Relaxed structures from a DFT study of a neutral N atom on P's site in H-covered InP(001)-2×2

They can include metastable forms and reference structures, such as a clean host or a free molecule. Learned potentials proposed many of the starting structures, and made any amorphous part.

A slab (H16In56NP63), relaxed in r2SCAN+rVV10 with the first 28 atoms held:
136
Lattice="11.7716 0 0 0 11.7716 0 0 0 35" pbc="T T F"
H 0.703 0.703 6
H 6.588 0.703 6
H 2.24 2.24 6
H 8.126 2.24 6
H 5.183 5.183 6
H 11.069 5.183 6
H 0.703 6.588 6
H 6.588 6.588 6
H 2.24 8.126 6
H 8.126 8.126 6
H 5.183 11.069 6
H 11.069 11.069 6
P 1.472 1.472 6.929
P 7.357 1.472 6.929
P 4.414 4.414 6.929
P 10.3 4.414 6.929
P 1.472 7.357 6.929
P 7.357 7.357 6.929
P 4.414 10.3 6.929
P 10.3 10.3 6.929
In 2.943 0 8.4
In 8.829 0 8.4
In 0 2.943 8.4
In 5.886 2.943 8.4
In 2.943 5.886 8.4
In 8.829 5.886 8.4
In 0 8.829 8.4
In 5.886 8.829 8.4
P 4.41 1.505 9.873
P 10.288 1.512 9.872
P 1.505 4.41 9.873
P 7.398 4.402 9.872
P 4.402 7.399 9.872
P 10.296 7.391 9.873
P 1.512 10.288 9.872
P 7.391 10.296 9.873
In 0.032 0.032 11.301
In 5.918 0.032 11.324
In 0.032 5.918 11.324
In 5.918 5.918 11.299
In 3.009 3.009 11.37
In 8.895 3.009 11.39
In 3.009 8.896 11.39
In 8.895 8.895 11.37
P 1.508 1.508 12.78
P 7.395 1.51 12.812
P 4.476 4.476 12.823
P 1.509 7.395 12.812
P 7.393 7.393 12.779
P 10.362 10.361 12.823
P 10.36 4.475 12.856
P 4.475 10.361 12.855
In 8.879 0.046 14.289
In 2.97 0.067 14.289
In 0.065 2.968 14.288
In 5.931 2.994 14.289
In 2.993 5.932 14.289
In 8.853 5.952 14.288
In 0.045 8.877 14.289
In 5.951 8.853 14.289
P 4.439 1.543 15.758
P 10.364 1.501 15.764
P 1.541 4.438 15.757
P 7.385 4.48 15.764
P 4.48 7.386 15.765
P 10.322 7.426 15.758
P 7.427 10.323 15.757
P 1.502 10.363 15.761
In 5.933 0.046 17.17
In 8.877 2.994 17.186
In 0.043 5.927 17.17
In 2.993 8.879 17.186
In 0.047 0.043 17.281
In 2.993 2.994 17.285
In 5.93 5.93 17.289
In 8.877 8.879 17.285
P 7.404 1.513 18.629
P 10.353 4.462 18.636
P 1.511 7.402 18.624
P 4.464 10.355 18.631
P 1.522 1.517 18.769
P 4.457 4.462 18.782
P 7.405 7.409 18.776
P 10.349 10.345 18.776
In 3.043 0.005 20.176
In 8.835 0.097 20.174
In 5.973 2.929 20.173
In 0 3.029 20.174
In 8.935 5.896 20.173
In 2.93 5.984 20.174
In 0.092 8.82 20.176
In 5.885 8.934 20.174
P 7.492 4.374 21.616
P 1.43 4.538 21.648
P 4.358 7.508 21.629
P 1.597 10.269 21.635
P 7.329 10.437 21.648
P 4.545 1.429 21.665
P 10.285 1.581 21.653
P 10.437 7.322 21.665
In 5.928 5.937 22.832
In 0.064 0.03 22.927
In 2.973 2.98 22.904
In 8.887 8.894 22.904
In 5.951 0.041 23.34
In 8.879 2.988 23.286
In 0.053 5.914 23.34
In 2.97 8.896 23.317
P 4.445 4.502 24.236
P 7.364 7.421 24.235
P 1.525 1.513 24.325
P 10.353 10.341 24.326
P 7.419 1.555 24.883
P 10.312 4.447 24.883
P 1.531 7.402 24.888
P 4.464 10.335 24.889
In 5.751 3.253 25.977
In 3.311 5.878 26.038
In 8.614 6.116 25.976
In 5.988 8.555 26.038
In 2.961 0.341 26.064
In 0.119 2.729 26.054
In 11.525 8.905 26.065
In 9.137 11.748 26.054
N 6.671 5.195 26.883
P 2.286 3.74 27.184
P 8.125 9.579 27.184
P 0.78 11.086 27.217
P 5.425 6.441 27.432
P 3.917 2.253 27.527
P 9.613 7.949 27.527
P 10.991 0.875 27.585
H 6.994 4.873 27.799
H 1.968 4.079 28.521
H 7.787 9.897 28.521
H 1.105 10.761 28.556

A slab (H16In56NP63), relaxed in r2SCAN+rVV10 with the first 28 atoms held:
136
Lattice="11.7716 0 0 0 11.7716 0 0 0 35" pbc="T T F"
H 0.703 0.703 6
H 6.588 0.703 6
H 2.24 2.24 6
H 8.126 2.24 6
H 5.183 5.183 6
H 11.069 5.183 6
H 0.703 6.588 6
H 6.588 6.588 6
H 2.24 8.126 6
H 8.126 8.126 6
H 5.183 11.069 6
H 11.069 11.069 6
P 1.472 1.472 6.929
P 7.357 1.472 6.929
P 4.414 4.414 6.929
P 10.3 4.414 6.929
P 1.472 7.357 6.929
P 7.357 7.357 6.929
P 4.414 10.3 6.929
P 10.3 10.3 6.929
In 2.943 0 8.4
In 8.829 0 8.4
In 0 2.943 8.4
In 5.886 2.943 8.4
In 2.943 5.886 8.4
In 8.829 5.886 8.4
In 0 8.829 8.4
In 5.886 8.829 8.4
P 4.41 1.505 9.873
P 10.288 1.512 9.873
P 1.505 4.41 9.873
P 7.398 4.402 9.872
P 4.402 7.398 9.872
P 10.296 7.391 9.873
P 1.512 10.288 9.872
P 7.391 10.296 9.873
In 0.032 0.032 11.301
In 5.918 0.032 11.325
In 0.033 5.918 11.325
In 5.918 5.917 11.3
In 3.009 3.009 11.369
In 8.895 3.009 11.391
In 3.009 8.895 11.39
In 8.896 8.895 11.369
P 1.508 1.508 12.78
P 7.394 1.509 12.812
P 4.476 4.475 12.822
P 1.509 7.395 12.812
P 7.395 7.394 12.778
P 10.362 10.361 12.823
P 10.361 4.476 12.856
P 4.475 10.36 12.856
In 8.878 0.046 14.289
In 2.97 0.067 14.289
In 0.066 2.969 14.288
In 5.93 2.992 14.29
In 2.994 5.931 14.288
In 8.856 5.954 14.289
In 0.045 8.877 14.29
In 5.953 8.853 14.288
P 4.438 1.541 15.762
P 10.364 1.502 15.762
P 1.542 4.439 15.757
P 7.385 4.481 15.76
P 4.483 7.383 15.762
P 10.324 7.427 15.762
P 7.427 10.324 15.758
P 1.502 10.364 15.76
In 5.932 0.043 17.174
In 8.876 2.996 17.182
In 0.047 5.929 17.174
In 2.996 8.876 17.179
In 0.045 0.045 17.279
In 2.991 2.995 17.287
In 5.933 5.928 17.289
In 8.877 8.881 17.287
P 7.403 1.518 18.626
P 10.349 4.464 18.633
P 1.522 7.402 18.625
P 4.465 10.345 18.632
P 1.515 1.52 18.77
P 4.461 4.459 18.784
P 7.407 7.405 18.777
P 10.346 10.351 18.776
In 3.039 0.001 20.164
In 8.833 0.109 20.175
In 5.975 2.927 20.178
In 11.761 3.031 20.175
In 8.937 5.894 20.178
In 2.941 5.984 20.179
In 0.097 8.825 20.164
In 5.886 8.923 20.18
P 7.493 4.374 21.623
P 1.426 4.541 21.637
P 1.582 10.284 21.631
P 7.326 10.441 21.637
P 4.542 1.416 21.655
P 10.268 1.599 21.667
P 10.451 7.325 21.655
P 4.378 7.489 21.652
In 0.049 0.046 22.932
In 2.963 2.97 22.877
In 5.945 5.921 22.882
In 8.898 8.904 22.877
In 5.947 0.034 23.335
In 8.862 3.005 23.319
In 0.06 5.919 23.335
In 2.965 8.903 23.289
P 4.465 4.42 24.235
P 7.447 7.401 24.234
P 1.518 1.524 24.324
P 10.342 10.349 24.325
P 7.39 1.544 24.892
P 10.323 4.476 24.893
P 1.54 7.423 24.883
P 4.444 10.327 24.883
In 3.34 5.886 25.962
In 5.981 8.527 25.961
In 2.92 0.321 26.063
In 0.13 2.761 26.053
In 5.682 3.146 26.068
In 8.722 6.186 26.068
In 11.546 8.947 26.063
In 9.105 11.737 26.053
N 5.195 6.672 26.749
P 6.362 5.505 27.07
P 2.326 3.767 27.215
P 8.1 9.541 27.215
P 0.76 11.107 27.219
P 10.971 0.895 27.572
P 3.847 2.172 27.581
P 9.695 8.021 27.581
H 1.979 4.099 28.547
H 6.485 5.381 28.482
H 7.767 9.888 28.547
H 1.088 10.779 28.556

A slab (H16In56NP63), relaxed in r2SCAN+rVV10 with the first 28 atoms held:
136
Lattice="11.7716 0 0 0 11.7716 0 0 0 35" pbc="T T F"
H 0.703 0.703 6
H 6.588 0.703 6
H 2.24 2.24 6
H 8.126 2.24 6
H 5.183 5.183 6
H 11.069 5.183 6
H 0.703 6.588 6
H 6.588 6.588 6
H 2.24 8.126 6
H 8.126 8.126 6
H 5.183 11.069 6
H 11.069 11.069 6
P 1.472 1.472 6.929
P 7.357 1.472 6.929
P 4.414 4.414 6.929
P 10.3 4.414 6.929
P 1.472 7.357 6.929
P 7.357 7.357 6.929
P 4.414 10.3 6.929
P 10.3 10.3 6.929
In 2.943 0 8.4
In 8.829 0 8.4
In 0 2.943 8.4
In 5.886 2.943 8.4
In 2.943 5.886 8.4
In 8.829 5.886 8.4
In 0 8.829 8.4
In 5.886 8.829 8.4
P 4.409 1.507 9.873
P 10.289 1.511 9.872
P 1.507 4.409 9.873
P 7.396 4.403 9.872
P 4.403 7.396 9.873
P 10.295 7.392 9.872
P 1.511 10.289 9.872
P 7.392 10.295 9.872
In 0.031 0.031 11.304
In 5.919 0.032 11.32
In 0.032 5.918 11.32
In 5.914 5.914 11.305
In 3.013 3.013 11.373
In 8.895 3.008 11.387
In 3.008 8.895 11.387
In 8.896 8.896 11.372
P 1.509 1.509 12.778
P 7.396 1.507 12.808
P 4.475 4.475 12.838
P 10.361 4.475 12.849
P 1.507 7.396 12.808
P 7.393 7.392 12.778
P 4.475 10.361 12.848
P 10.361 10.361 12.83
In 8.875 0.047 14.293
In 2.973 0.067 14.283
In 0.066 2.972 14.283
In 5.937 2.983 14.296
In 2.984 5.938 14.296
In 8.855 5.949 14.283
In 0.046 8.874 14.293
In 5.948 8.854 14.283
P 4.444 1.527 15.764
P 10.366 1.507 15.76
P 1.528 4.444 15.761
P 7.399 4.471 15.761
P 4.472 7.399 15.764
P 10.322 7.42 15.759
P 7.42 10.322 15.756
P 1.507 10.366 15.756
In 5.924 0.022 17.191
In 8.897 2.999 17.199
In 0.026 5.922 17.191
In 2.999 8.9 17.199
In 0.051 0.048 17.269
In 2.997 2.999 17.267
In 5.926 5.923 17.26
In 8.871 8.874 17.276
P 7.406 1.512 18.617
P 1.514 7.407 18.617
P 10.348 4.462 18.688
P 4.462 10.348 18.691
P 10.348 10.348 18.749
P 1.528 1.526 18.751
P 4.462 4.462 18.758
P 7.392 7.394 18.75
In 3.045 0.063 20.2
In 8.838 0.092 20.151
In 5.979 2.929 20.15
In 0.054 3.034 20.196
In 8.868 5.888 20.196
In 2.943 5.992 20.15
In 0.084 8.83 20.15
In 5.877 8.858 20.2
P 10.283 1.593 21.617
P 10.411 7.328 21.617
P 1.591 10.286 21.599
P 7.331 10.407 21.599
P 4.539 1.513 21.695
P 7.408 4.383 21.666
P 1.515 4.538 21.666
P 4.383 7.408 21.695
In 0.077 0.067 22.886
In 8.845 8.854 22.886
In 3.167 3.189 23.058
In 5.755 5.732 23.057
In 5.954 0.024 23.247
In 8.872 2.995 23.242
In 0.05 5.926 23.242
In 2.968 8.897 23.247
P 1.571 1.584 24.235
P 7.351 7.337 24.235
N 4.461 4.461 24.271
P 10.347 10.347 24.26
P 7.385 1.54 24.771
P 10.347 4.461 24.799
P 1.536 7.381 24.771
P 4.461 10.346 24.801
In 5.579 3.188 25.708
In 3.342 5.733 25.708
In 2.92 0.311 25.961
In 0.109 2.725 25.967
In 8.813 6.196 25.967
In 6.002 8.61 25.961
In 11.576 8.937 25.988
In 9.117 11.756 25.988
P 2.294 3.73 27.02
P 6.628 5.191 27.02
P 8.147 9.587 27.144
P 0.775 11.106 27.144
P 3.89 2.217 27.365
P 5.031 6.704 27.365
P 10.98 0.889 27.509
P 9.713 8.032 27.509
H 2.078 4.214 28.332
H 6.843 4.707 28.332
H 7.809 9.912 28.479
H 1.113 10.78 28.479

A slab (H16In56NP63), relaxed in r2SCAN+rVV10 with the first 28 atoms held:
136
Lattice="11.7716 0 0 0 11.7716 0 0 0 35" pbc="T T F"
H 0.703 0.703 6
H 6.588 0.703 6
H 2.24 2.24 6
H 8.126 2.24 6
H 5.183 5.183 6
H 11.069 5.183 6
H 0.703 6.588 6
H 6.588 6.588 6
H 2.24 8.126 6
H 8.126 8.126 6
H 5.183 11.069 6
H 11.069 11.069 6
P 1.472 1.472 6.929
P 7.357 1.472 6.929
P 4.414 4.414 6.929
P 10.3 4.414 6.929
P 1.472 7.357 6.929
P 7.357 7.357 6.929
P 4.414 10.3 6.929
P 10.3 10.3 6.929
In 2.943 0 8.4
In 8.829 0 8.4
In 0 2.943 8.4
In 5.886 2.943 8.4
In 2.943 5.886 8.4
In 8.829 5.886 8.4
In 0 8.829 8.4
In 5.886 8.829 8.4
P 4.411 1.504 9.873
P 10.287 1.513 9.873
P 1.505 4.411 9.872
P 7.399 4.401 9.872
P 4.402 7.398 9.872
P 10.297 7.39 9.872
P 1.513 10.287 9.872
P 7.391 10.297 9.873
In 0.032 0.031 11.299
In 5.92 0.034 11.326
In 0.033 5.919 11.325
In 5.917 5.917 11.299
In 3.009 3.009 11.367
In 8.893 3.007 11.393
In 3.009 8.894 11.392
In 8.895 8.895 11.367
P 1.508 1.508 12.775
P 7.394 1.509 12.821
P 4.475 4.476 12.822
P 1.509 7.394 12.816
P 7.394 7.394 12.775
P 10.362 10.36 12.822
P 10.36 4.475 12.854
P 4.476 10.361 12.854
In 8.882 0.041 14.294
In 2.97 0.069 14.285
In 0.066 2.967 14.285
In 5.926 2.996 14.294
In 2.994 5.929 14.292
In 8.854 5.953 14.285
In 0.042 8.879 14.292
In 5.954 8.854 14.285
P 4.43 1.543 15.762
P 10.372 1.498 15.763
P 1.54 4.433 15.757
P 7.384 4.486 15.76
P 4.483 7.387 15.761
P 10.319 7.426 15.76
P 7.429 10.316 15.76
P 1.501 10.369 15.758
In 5.934 0.046 17.163
In 8.875 2.991 17.171
In 0.043 5.926 17.167
In 2.995 8.882 17.175
In 0.057 0.048 17.29
In 2.98 2.989 17.297
In 5.936 5.939 17.29
In 8.873 8.869 17.297
P 7.403 1.517 18.614
P 10.346 4.457 18.624
P 1.517 7.403 18.61
P 4.466 10.354 18.624
P 1.518 1.517 18.806
P 4.462 4.462 18.77
P 7.403 7.403 18.803
P 10.349 10.349 18.77
In 3.071 0.001 20.193
In 8.833 0.102 20.161
In 5.976 2.934 20.161
In 11.738 3.036 20.193
In 8.932 5.86 20.188
In 2.942 5.988 20.156
In 0.095 8.82 20.156
In 5.877 8.948 20.188
P 7.493 4.331 21.648
P 1.435 4.548 21.618
P 10.433 7.321 21.634
P 4.376 7.487 21.634
P 1.603 10.26 21.618
P 7.316 10.476 21.649
P 4.594 1.426 21.676
P 10.215 1.61 21.676
In 0.048 0.048 22.848
In 2.99 2.989 22.848
In 5.952 5.926 22.846
In 8.857 8.882 22.847
In 0.043 5.911 23.295
In 2.994 8.897 23.295
In 6.098 0.174 23.413
In 8.71 2.862 23.412
P 1.518 1.519 24.244
P 4.524 4.405 24.22
P 10.286 10.403 24.22
P 7.404 7.404 24.251
N 7.405 1.518 24.694
P 10.301 4.438 24.835
P 4.507 10.37 24.835
P 1.519 7.404 24.868
In 8.931 0.17 25.757
In 5.879 2.866 25.757
In 2.884 0.27 25.979
In 0.153 2.768 25.979
In 3.31 5.79 25.974
In 8.822 6.233 26.001
In 5.986 8.575 26.002
In 11.499 9.017 25.974
P 2.401 3.612 27.131
P 6.73 5.084 27.056
P 8.079 9.724 27.055
P 0.637 11.196 27.13
P 10.811 0.977 27.397
P 3.997 2.06 27.396
P 5.177 6.644 27.502
P 9.633 8.163 27.501
H 7.052 4.713 28.384
H 7.759 10.092 28.384
H 2.144 3.93 28.486
H 0.894 10.879 28.485

A slab (H16In56NP63), relaxed in r2SCAN+rVV10 with the first 28 atoms held:
136
Lattice="11.7716 0 0 0 11.7716 0 0 0 35" pbc="T T F"
H 0.703 0.703 6
H 6.588 0.703 6
H 2.24 2.24 6
H 8.126 2.24 6
H 5.183 5.183 6
H 11.069 5.183 6
H 0.703 6.588 6
H 6.588 6.588 6
H 2.24 8.126 6
H 8.126 8.126 6
H 5.183 11.069 6
H 11.069 11.069 6
P 1.472 1.472 6.929
P 7.357 1.472 6.929
P 4.414 4.414 6.929
P 10.3 4.414 6.929
P 1.472 7.357 6.929
P 7.357 7.357 6.929
P 4.414 10.3 6.929
P 10.3 10.3 6.929
In 2.943 0 8.4
In 8.829 0 8.4
In 0 2.943 8.4
In 5.886 2.943 8.4
In 2.943 5.886 8.4
In 8.829 5.886 8.4
In 0 8.829 8.4
In 5.886 8.829 8.4
P 4.411 1.505 9.871
P 10.289 1.511 9.872
P 1.505 4.409 9.869
P 7.397 4.403 9.879
P 4.401 7.399 9.872
P 10.296 7.39 9.871
P 1.512 10.288 9.875
P 7.391 10.295 9.869
In 0.031 0.033 11.304
In 5.92 0.032 11.32
In 0.032 5.915 11.32
In 5.913 5.922 11.307
In 3.01 3.01 11.365
In 8.898 3.005 11.394
In 3.01 8.894 11.393
In 8.893 8.893 11.365
P 1.511 1.512 12.778
P 7.398 1.499 12.813
P 4.465 4.478 12.826
P 1.506 7.39 12.81
P 7.39 7.404 12.783
P 10.357 10.358 12.821
P 10.37 4.471 12.856
P 4.479 10.363 12.853
In 8.873 0.029 14.298
In 2.975 0.072 14.282
In 0.081 2.973 14.298
In 5.933 2.993 14.276
In 2.975 5.925 14.301
In 8.853 5.949 14.275
In 0.039 8.871 14.283
In 5.957 8.871 14.3
P 10.369 1.496 15.748
P 7.388 4.477 15.742
P 4.477 7.387 15.749
P 1.501 10.363 15.737
P 4.445 1.547 15.752
P 1.537 4.439 15.801
P 10.317 7.419 15.753
P 7.426 10.327 15.801
In 5.935 0.086 17.201
In 8.883 2.988 17.159
In 0.002 5.924 17.201
In 2.988 8.882 17.161
In 0.051 0.037 17.259
In 3.035 2.999 17.307
In 5.93 5.93 17.26
In 8.871 8.835 17.308
P 1.518 7.398 18.601
P 4.467 10.347 18.608
P 1.525 1.516 18.74
P 7.399 1.587 18.658
P 10.278 4.465 18.664
P 10.349 10.34 18.746
P 4.527 4.462 18.806
P 7.403 7.337 18.8
In 3.073 0.031 20.136
In 8.83 0.098 20.119
In 11.769 3.032 20.119
In 2.963 5.991 20.132
In 0.065 8.789 20.135
In 5.876 8.899 20.133
In 6.159 3.111 20.301
In 8.751 5.708 20.301
P 4.603 1.498 21.583
P 10.216 1.648 21.582
N 7.46 4.404 21.57
P 1.442 4.543 21.571
P 10.367 7.262 21.583
P 4.45 7.414 21.62
P 1.594 10.271 21.561
P 7.321 10.423 21.571
In 6.11 5.753 22.696
In 0.028 0.064 22.812
In 2.993 3.001 22.826
In 8.864 8.872 22.826
In 8.681 3.183 23.014
In 5.935 0.041 23.229
In 0.052 5.929 23.229
In 2.996 8.869 23.212
P 1.521 1.513 24.196
P 4.53 4.454 24.164
P 7.411 7.334 24.163
P 10.351 10.343 24.197
P 7.402 1.593 24.69
P 10.271 4.463 24.691
P 1.52 7.411 24.772
P 4.454 10.345 24.772
In 9.122 0.022 25.871
In 2.902 0.305 25.947
In 0.071 2.742 25.87
In 5.668 3.054 25.944
In 3.289 5.87 25.883
In 8.811 6.197 25.943
In 5.995 8.575 25.883
In 11.56 8.962 25.947
P 2.246 3.736 27.023
P 8.129 9.619 27.023
P 6.659 5.206 27.107
P 0.738 11.126 27.107
P 10.946 0.918 27.436
P 3.794 2.176 27.455
P 5.097 6.767 27.459
P 9.689 8.071 27.455
H 1.917 4.117 28.346
H 7.747 9.948 28.346
H 6.983 4.881 28.446
H 1.055 10.809 28.449

A slab (H16In56NP63), relaxed in r2SCAN+rVV10 with the first 28 atoms held:
136
Lattice="11.7716 0 0 0 11.7716 0 0 0 35" pbc="T T F"
H 0.703 0.703 6
H 6.588 0.703 6
H 2.24 2.24 6
H 8.126 2.24 6
H 5.183 5.183 6
H 11.069 5.183 6
H 0.703 6.588 6
H 6.588 6.588 6
H 2.24 8.126 6
H 8.126 8.126 6
H 5.183 11.069 6
H 11.069 11.069 6
P 1.472 1.472 6.929
P 7.357 1.472 6.929
P 4.414 4.414 6.929
P 10.3 4.414 6.929
P 1.472 7.357 6.929
P 7.357 7.357 6.929
P 4.414 10.3 6.929
P 10.3 10.3 6.929
In 2.943 0 8.4
In 8.829 0 8.4
In 0 2.943 8.4
In 5.886 2.943 8.4
In 2.943 5.886 8.4
In 8.829 5.886 8.4
In 0 8.829 8.4
In 5.886 8.829 8.4
P 4.41 1.505 9.869
P 10.288 1.512 9.875
P 1.505 4.41 9.871
P 7.399 4.401 9.872
P 4.404 7.397 9.879
P 10.295 7.39 9.869
P 1.511 10.289 9.871
P 7.39 10.295 9.871
In 0.033 0.03 11.304
In 5.916 0.031 11.32
In 0.032 5.919 11.32
In 5.922 5.913 11.308
In 3.01 3.009 11.365
In 8.893 3.009 11.392
In 3.005 8.898 11.393
In 8.893 8.892 11.365
P 1.512 1.51 12.778
P 7.39 1.506 12.81
P 4.478 4.465 12.826
P 1.499 7.398 12.813
P 7.403 7.39 12.783
P 10.358 10.356 12.821
P 10.362 4.478 12.853
P 4.471 10.369 12.856
In 8.873 0.04 14.282
In 2.974 0.082 14.297
In 0.07 2.974 14.282
In 5.924 2.974 14.3
In 2.994 5.934 14.276
In 8.872 5.957 14.3
In 0.028 8.872 14.298
In 5.948 8.852 14.275
P 10.363 1.501 15.741
P 1.547 4.444 15.749
P 7.387 4.477 15.746
P 4.477 7.387 15.746
P 7.42 10.317 15.749
P 1.496 10.368 15.745
P 4.439 1.536 15.802
P 10.327 7.425 15.802
In 5.927 0 17.2
In 8.879 2.99 17.161
In 0.088 5.932 17.2
In 2.985 8.885 17.16
In 0.04 0.048 17.259
In 2.996 3.036 17.306
In 5.933 5.926 17.26
In 8.833 8.873 17.306
P 7.397 1.518 18.601
P 10.346 4.467 18.607
P 1.517 1.524 18.74
P 1.585 7.398 18.657
P 4.466 10.279 18.664
P 10.34 10.347 18.746
P 4.462 4.525 18.804
P 7.339 7.402 18.799
In 3.044 0.007 20.121
In 8.8 0.075 20.134
In 5.98 2.952 20.133
In 0.02 3.061 20.134
In 8.91 5.886 20.134
In 0.087 8.817 20.121
In 3.117 6.163 20.297
In 5.703 8.745 20.298
P 4.543 1.442 21.6
P 10.271 1.593 21.584
P 7.41 4.453 21.596
P 1.498 4.6 21.559
P 10.422 7.32 21.6
N 4.403 7.46 21.581
P 1.65 10.214 21.557
P 7.264 10.366 21.559
In 5.763 6.1 22.696
In 0.083 0.009 22.811
In 2.983 3.01 22.831
In 8.854 8.881 22.832
In 3.164 8.7 23.011
In 5.958 0.024 23.232
In 8.841 3.023 23.208
In 0.068 5.905 23.232
P 1.509 1.52 24.196
P 4.453 4.53 24.17
P 7.333 7.411 24.17
P 10.344 10.354 24.196
P 1.591 7.402 24.693
P 4.461 10.272 24.693
P 7.418 1.518 24.769
P 10.346 4.447 24.769
In 2.925 0.256 25.869
In 0.119 2.713 25.947
In 5.693 3.1 25.881
In 8.764 6.172 25.881
In 11.608 8.938 25.87
In 9.15 11.744 25.947
In 3.241 5.857 25.956
In 6.006 8.622 25.957
P 2.289 3.679 27.086
P 6.642 5.222 27.102
P 8.184 9.574 27.086
P 0.787 11.077 27.079
P 3.864 2.121 27.379
P 9.743 8 27.379
P 11.002 0.861 27.479
P 5.087 6.776 27.485
H 1.976 3.978 28.433
H 6.996 4.866 28.424
H 7.886 9.888 28.434
H 1.137 10.726 28.404

A slab (H16In56NP63), relaxed in r2SCAN+rVV10 with the first 28 atoms held:
136
Lattice="11.7716 0 0 0 11.7716 0 0 0 35" pbc="T T F"
H 0.703 0.703 6
H 6.588 0.703 6
H 2.24 2.24 6
H 8.126 2.24 6
H 5.183 5.183 6
H 11.069 5.183 6
H 0.703 6.588 6
H 6.588 6.588 6
H 2.24 8.126 6
H 8.126 8.126 6
H 5.183 11.069 6
H 11.069 11.069 6
P 1.472 1.472 6.929
P 7.357 1.472 6.929
P 4.414 4.414 6.929
P 10.3 4.414 6.929
P 1.472 7.357 6.929
P 7.357 7.357 6.929
P 4.414 10.3 6.929
P 10.3 10.3 6.929
In 2.943 0 8.4
In 8.829 0 8.4
In 0 2.943 8.4
In 5.886 2.943 8.4
In 2.943 5.886 8.4
In 8.829 5.886 8.4
In 0 8.829 8.4
In 5.886 8.829 8.4
P 4.413 1.498 9.873
P 10.289 1.514 9.872
P 1.498 4.413 9.873
P 7.405 4.398 9.873
P 4.399 7.405 9.873
P 10.295 7.389 9.872
P 1.514 10.289 9.871
P 7.389 10.294 9.871
In 0.036 0.036 11.296
In 5.914 0.019 11.333
In 0.019 5.913 11.333
In 5.915 5.914 11.289
In 3.012 3.012 11.358
In 8.909 3.014 11.398
In 3.014 8.909 11.398
In 8.89 8.89 11.365
P 1.514 1.514 12.772
P 7.397 1.506 12.799
P 4.475 4.475 12.808
P 1.506 7.397 12.799
P 7.387 7.387 12.771
P 10.361 10.361 12.804
P 10.361 4.475 12.892
P 4.475 10.361 12.892
In 8.882 0.041 14.269
In 2.974 0.105 14.309
In 0.104 2.972 14.309
In 5.933 2.987 14.268
In 2.988 5.934 14.268
In 8.816 5.949 14.309
In 5.947 8.815 14.309
In 0.04 8.881 14.269
P 10.367 1.501 15.736
P 10.32 7.426 15.735
P 7.426 10.32 15.732
P 1.501 10.367 15.733
P 4.437 1.602 15.786
P 1.602 4.437 15.783
P 7.324 4.48 15.784
P 4.479 7.324 15.787
In 5.932 0.051 17.128
In 8.869 2.992 17.136
In 0.053 5.929 17.128
In 2.99 8.871 17.136
In 0.071 0.069 17.247
In 8.851 8.853 17.253
In 3.161 3.164 17.399
In 5.761 5.758 17.394
P 7.337 1.582 18.576
P 10.348 4.462 18.575
P 1.582 7.337 18.576
P 4.463 10.348 18.575
P 1.577 1.577 18.701
N 4.462 4.462 18.683
P 7.343 7.343 18.702
P 10.348 10.348 18.72
In 5.784 3.129 19.917
In 3.138 5.793 19.917
In 3.043 0.019 20.099
In 8.799 0.133 20.085
In 0.007 3.031 20.1
In 8.915 5.891 20.1
In 0.123 8.788 20.085
In 5.88 8.903 20.099
P 4.543 1.515 21.501
P 7.411 4.378 21.476
P 1.512 4.543 21.477
P 4.379 7.408 21.501
P 1.6 10.266 21.534
P 7.323 10.427 21.535
P 10.266 1.597 21.56
P 10.427 7.325 21.56
In 0.05 0.031 22.803
In 2.977 2.995 22.818
In 5.945 5.926 22.817
In 8.872 8.891 22.804
In 5.942 0.078 23.162
In 8.819 3.004 23.161
In 0.103 5.917 23.161
In 2.98 8.844 23.161
P 1.513 1.512 24.194
P 4.461 4.461 24.21
P 7.409 7.409 24.194
P 10.347 10.347 24.204
P 10.347 4.461 24.7
P 4.461 10.347 24.703
P 7.396 1.525 24.755
P 1.525 7.396 24.754
In 2.918 0.293 25.914
In 0.105 2.732 25.911
In 5.669 3.063 25.942
In 3.252 5.858 25.942
In 8.817 6.19 25.911
In 6.004 8.629 25.913
In 11.563 8.943 25.928
In 9.13 11.75 25.928
P 2.261 3.702 27.091
P 6.661 5.22 27.092
P 8.157 9.594 27.091
P 0.764 11.1 27.091
P 10.977 0.891 27.455
P 3.819 2.138 27.456
P 5.103 6.784 27.456
P 9.716 8.031 27.455
H 1.92 4.022 28.427
H 7.002 4.899 28.427
H 7.822 9.92 28.427
H 1.099 10.772 28.427
